Relaxed structures from a DFT study of interstitial Ti in Si3N4 (P63/m)

They can include metastable forms and reference structures, such as a clean host or a free molecule. Learned potentials proposed many of the starting structures, and made any amorphous part.

A periodic cell (N96Si72Ti, charge +1, net moment 3 μB), relaxed in r2SCAN:
169
Lattice="0 -13.173 0 11.4081 -6.5865 0 -3.8027 6.5865 11.6245" pbc="T T T"
N 8.628 -15.344 0.731
Si 5.391 -14.699 0.729
Si 10.033 -14.327 0.729
N 5.212 -12.974 0.731
N 1.383 -11.194 0.727
N 8.974 -11.201 0.731
Si -0.206 -10.501 0.724
Si 7.39 -10.493 0.729
N 0.008 -8.785 0.736
N 4.836 -8.793 0.713
N 7.603 -8.773 0.736
Si 1.59 -8.098 0.709
Si 9.196 -8.101 0.724
Si 6.217 -7.746 0.71
N 1.374 -6.379 0.713
N 9.002 -6.378 0.727
N 5.196 -4.588 0.713
Si 3.598 -3.915 0.709
N 1.021 -2.188 0.728
N 3.795 -2.202 0.736
Si 2.416 -1.158 0.724
N 10.395 -17.589 2.178
Si 7.82 -15.838 2.18
N 6.224 -15.157 2.185
N 2.385 -13.381 2.178
N 10.013 -13.376 2.185
Si 5.189 -12.027 2.18
Si 2.204 -11.663 2.178
Si 9.805 -11.654 2.18
N 3.801 -10.991 2.184
N 6.577 -10.986 2.185
Si 4.031 -9.297 2.159
N 2.47 -8.49 2.183
N 10.034 -8.549 2.178
N 6.116 -6.788 2.184
Si 1.34 -5.43 2.158
Si 8.997 -5.432 2.178
Si 6.034 -5.033 2.159
N 2.82 -4.482 2.183
N -0.011 -4.383 2.184
N 7.617 -4.385 2.184
Si 0.205 -2.664 2.178
Ti 3.802 -6.586 2.907
N 8.617 -15.343 3.636
Si 5.4 -14.683 3.635
Si 10.015 -14.327 3.635
N 5.219 -12.965 3.635
N 1.38 -11.189 3.629
N 8.978 -11.211 3.635
Si -0.216 -10.508 3.633
Si 7.399 -10.509 3.635
N -0.013 -8.788 3.629
N 7.615 -8.79 3.629
N 4.784 -8.691 3.63
Si 9.207 -8.105 3.633
N 1.488 -6.385 3.63
N 8.999 -6.383 3.629
N 5.134 -4.683 3.63
N 1.027 -2.187 3.629
N 3.803 -2.182 3.629
Si 2.415 -1.146 3.633
Si 1.57 -8.14 3.655
Si 6.264 -7.743 3.655
Si 3.573 -3.876 3.655
Si 5.188 -12.015 5.089
Si 2.213 -11.647 5.085
N 3.809 -10.971 5.077
N 6.583 -10.985 5.086
Si 4.005 -9.258 5.104
N 2.408 -8.585 5.1
N -1.398 -6.795 5.086
N 6.23 -6.794 5.101
Si 1.387 -5.427 5.104
Si 8.979 -5.433 5.084
Si -1.592 -5.072 5.089
Si 6.014 -5.075 5.104
N 0.001 -4.4 5.077
N 2.768 -4.38 5.1
N 7.596 -4.388 5.077
Si 0.214 -2.68 5.085
Si 7.81 -2.672 5.089
N -1.37 -1.972 5.083
N 6.221 -1.979 5.086
N 2.392 -0.199 5.083
N -1.024 2.171 5.083
N 8.619 -15.347 6.538
N 5.215 -12.964 6.538
N 1.374 -11.201 6.534
N 8.98 -11.208 6.538
Si -0.213 -10.503 6.537
Si 7.398 -10.5 6.542
N -0.006 -8.785 6.54
N 4.819 -8.752 6.544
N 7.61 -8.785 6.54
Si 9.201 -8.106 6.537
Si -1.385 -7.744 6.543
N 1.418 -6.384 6.544
N 9.012 -6.381 6.534
N 5.169 -4.623 6.544
N 1.019 -2.177 6.534
N 3.802 -2.189 6.54
Si 5.393 -1.516 6.542
Si 2.418 -1.151 6.537
Si 1.583 -8.112 6.555
Si 6.233 -7.745 6.555
Si 3.59 -3.902 6.555
Si 5.185 -12.015 7.992
N 3.803 -10.975 7.988
N 6.587 -10.995 7.993
Si 4.012 -9.259 7.999
N 2.425 -8.56 8
N -1.408 -6.794 7.993
N 6.2 -6.792 8
Si 1.382 -5.432 7.999
Si -1.591 -5.07 7.993
Si 6.012 -5.068 7.999
N 0 -4.393 7.988
N 2.781 -4.408 8
N 7.602 -4.391 7.988
Si 0.211 -2.676 7.986
Si 7.812 -2.674 7.992
N -1.373 -1.97 7.988
N 6.227 -1.97 7.993
N 2.392 -0.203 7.988
Si -2.424 1.155 7.986
Si 2.211 1.521 7.986
N -1.021 2.173 7.988
Si 7.397 -10.499 9.445
N 4.822 -8.76 9.449
Si -1.384 -7.744 9.445
N 1.409 -6.383 9.449
N -2.426 -4.616 9.445
N 5.174 -4.616 9.449
N 1.02 -2.179 9.438
Si -2.21 -1.518 9.438
Si 5.392 -1.517 9.445
Si 2.419 -1.155 9.438
N -2.398 0.205 9.437
N 5.21 0.208 9.445
N 1.376 1.973 9.438
Si -0.211 2.673 9.438
N -2.786 4.409 9.445
N -0.002 -8.784 9.45
N 7.607 -8.782 9.45
Si 1.59 -8.108 9.452
Si 6.226 -7.741 9.452
Si 3.59 -3.91 9.452
N 3.801 -2.193 9.45
Si 5.186 -12.016 10.895
N 3.807 -10.974 10.897
N 6.591 -10.999 10.9
Si 4.014 -9.257 10.9
N 2.427 -8.558 10.904
N -1.414 -6.795 10.9
N 6.197 -6.792 10.904
Si 1.383 -5.435 10.9
Si -1.592 -5.071 10.895
Si 6.008 -5.067 10.9
N -0.001 -4.397 10.897
N 2.782 -4.41 10.904
N 7.599 -4.388 10.897
Si 0.211 -2.684 10.883
Si 7.812 -2.673 10.895
N -1.368 -1.964 10.894
N 6.229 -1.965 10.9
N 2.383 -0.202 10.894
Si -2.432 1.159 10.883
Si 2.218 1.526 10.883
N -1.018 2.166 10.894
